Relaxed structures: Pbcn Mo2C(010) on R-3c AlF3(01-12)

1 cell of Mo2C(010) on 1 of AlF3(01-12), with [100] along [2-1-10]; the film is strained by +1.6% and −4.0% in the plane and +1.2% along its normal. The learned potential PET-MAD placed the film on the substrate, for up to three pairs of terminations. DFT then relaxed up to 6 Å on each side of the interface, with the rest of the substrate held and the rest of the film rigid, and the same atoms of each slab alone.

The interface (12 Al, 8 C, 36 F and 16 Mo atoms), relaxed in r2SCAN+rVV10:
72
Lattice="4.7951 0 0 0 4.9969 0 0 0 46.08" pbc="T T F"
F 4.311 1.122 6.646
F 1.519 2.048 8.027
F 1.106 4.502 7.972
Al 0.034 0.986 8.228
Al 2.393 3.463 8.576
F 3.85 2.482 8.738
F 3.426 4.879 8.689
F 0.468 0.884 10.081
F 1.852 3.39 10.221
F 3.352 1.811 11.522
F 3.835 4.304 11.519
Al 0.007 0.793 11.841
Al 2.402 3.288 11.92
F 0.957 2.273 12.238
F 1.441 4.771 12.238
F 4.311 0.692 13.617
F 2.882 3.191 13.617
F 1.441 1.61 14.997
F 0.957 4.108 14.997
Al 0 0.593 15.346
Al 2.398 3.092 15.346
F 3.839 2.075 15.695
F 3.354 4.573 15.695
F 0.484 0.494 17.075
F 1.913 2.993 17.075
F 3.354 1.412 18.454
F 3.839 3.911 18.454
Al 0 0.395 18.803
Al 2.398 2.894 18.803
F 0.957 1.877 19.152
F 1.441 4.376 19.152
F 4.311 0.297 20.532
F 2.882 2.795 20.532
F 1.426 1.201 21.937
F 0.926 3.708 21.913
Al 2.38 2.697 22.227
Al 4.772 0.193 22.305
F 3.82 1.69 22.618
F 3.315 4.184 22.599
F 1.906 2.616 23.951
F 0.379 0.08 24.057
F 3.284 0.983 25.458
F 3.817 3.519 25.527
Al 2.34 2.514 25.629
Al 4.75 0.021 25.935
F 0.853 1.569 25.967
F 1.435 4.022 26.042
F 2.647 2.329 27.357
C 4.738 0.074 28.307
Mo 1.23 1.566 28.866
Mo 3.555 3.54 28.868
C 0.001 2.567 30.123
Mo 1.252 4.246 30.1
Mo 3.557 0.888 30.162
C 2.384 0.055 31.691
Mo 1.178 1.74 31.709
Mo 3.624 3.387 31.714
Mo 3.618 0.888 33.215
C 2.399 2.564 33.202
Mo 1.18 4.235 33.222
C 0 0.064 34.748
Mo 1.225 1.733 34.746
Mo 3.573 3.39 34.746
Mo 3.568 0.885 36.237
C 0 2.56 36.234
Mo 1.229 4.236 36.239
C 2.397 0.06 37.841
Mo 1.124 1.719 37.823
Mo 3.67 3.4 37.821
Mo 3.671 1.058 39.067
Mo 1.12 4.058 39.064
C 2.401 2.561 39.43

The strained slab of Pbcn Mo2C(010) alone (8 C and 16 Mo atoms), relaxed in r2SCAN+rVV10:
24
Lattice="4.7951 0 0 0 4.9969 0 0 0 24" pbc="T T F"
C 0.014 0.013 6.587
Mo 1.298 1.518 6.921
Mo 3.525 3.506 6.921
Mo 3.53 0.862 8.142
C 0.014 2.512 8.144
Mo 1.293 4.162 8.142
C 2.412 0.013 9.72
Mo 1.156 1.689 9.758
Mo 3.667 3.335 9.758
Mo 3.636 0.836 11.24
C 2.412 2.512 11.223
Mo 1.188 4.189 11.241
C 0.013 0.014 12.778
Mo 1.239 1.683 12.776
Mo 3.587 3.34 12.776
Mo 3.582 0.835 14.267
C 0.014 2.511 14.264
Mo 1.242 4.186 14.269
Mo 3.684 3.35 15.85
C 2.411 0.01 15.87
Mo 1.138 1.669 15.852
Mo 3.684 1.008 17.096
Mo 1.134 4.009 17.093
C 2.415 2.511 17.459

The interface (12 Al, 8 C, 36 F and 16 Mo atoms), relaxed in r2SCAN+rVV10:
72
Lattice="4.7951 0 0 0 4.9969 0 0 0 46.08" pbc="T T F"
F 4.311 1.122 6.693
F 1.106 4.502 8.019
F 1.519 2.048 8.074
Al 0.034 0.986 8.275
Al 2.393 3.463 8.624
F 3.426 4.879 8.737
F 3.85 2.482 8.786
F 0.468 0.884 10.129
F 1.852 3.39 10.268
F 3.352 1.811 11.569
F 3.835 4.304 11.566
Al 0.007 0.793 11.889
Al 2.402 3.288 11.968
F 0.957 2.273 12.286
F 1.441 4.771 12.286
F 4.311 0.692 13.665
F 2.882 3.191 13.665
F 1.441 1.61 15.044
F 0.957 4.108 15.044
Al 0 0.593 15.393
Al 2.398 3.092 15.393
F 3.839 2.075 15.743
F 3.354 4.573 15.743
F 0.484 0.494 17.122
F 1.913 2.993 17.122
F 3.354 1.412 18.501
F 3.839 3.911 18.501
Al 0 0.395 18.85
Al 2.398 2.894 18.85
F 0.957 1.877 19.2
F 1.441 4.376 19.2
F 4.311 0.297 20.579
F 2.882 2.795 20.579
F 1.426 1.206 21.982
F 0.926 3.709 21.957
Al 4.774 0.196 22.349
Al 2.38 2.701 22.277
F 3.318 4.186 22.645
F 3.823 1.693 22.662
F 1.908 2.632 24.004
F 0.381 0.075 24.099
F 3.284 0.992 25.481
F 3.815 3.522 25.576
Al 2.339 2.52 25.686
Al 4.742 0.028 25.964
F 0.852 1.568 26.009
F 1.429 4.032 26.098
F 2.631 2.305 27.408
C 4.667 0.15 28.345
Mo 0.976 1.764 28.856
Mo 3.761 3.454 28.871
C 2.349 2.609 30.18
Mo 1.117 4.306 30.207
Mo 3.582 0.913 30.264
C 2.322 0.108 31.747
Mo 1.108 1.77 31.702
Mo 3.567 3.455 31.693
Mo 3.528 0.938 33.254
C 4.733 2.61 33.258
Mo 1.153 4.272 33.265
C 4.736 0.109 34.774
Mo 1.165 1.773 34.766
Mo 3.512 3.442 34.765
Mo 3.553 0.948 36.32
C 2.336 2.609 36.296
Mo 1.122 4.269 36.323
Mo 1.104 1.778 37.791
Mo 3.578 3.444 37.781
C 2.339 0.111 37.859
Mo 3.726 0.937 39.191
Mo 0.948 4.285 39.189
C 4.731 2.613 39.399

The strained slab of Pbcn Mo2C(010) alone (8 C and 16 Mo atoms), relaxed in r2SCAN+rVV10:
24
Lattice="4.7951 0 0 0 4.9969 0 0 0 24" pbc="T T F"
C 4.731 0.093 6.592
Mo 0.906 1.781 6.772
Mo 3.763 3.401 6.771
C 2.334 2.591 8.08
Mo 3.576 0.93 8.274
Mo 1.091 4.251 8.274
C 2.333 0.092 9.735
Mo 1.095 1.753 9.661
Mo 3.573 3.429 9.66
Mo 3.513 0.929 11.244
C 4.731 2.591 11.238
Mo 1.153 4.254 11.244
Mo 1.159 1.757 12.749
Mo 3.507 3.426 12.749
C 4.731 0.093 12.757
Mo 3.548 0.931 14.304
C 2.331 2.592 14.28
Mo 1.117 4.253 14.307
C 2.334 0.094 15.842
Mo 1.099 1.762 15.774
Mo 3.573 3.428 15.765
Mo 3.721 0.92 17.174
Mo 0.943 4.268 17.173
C 4.726 2.596 17.383
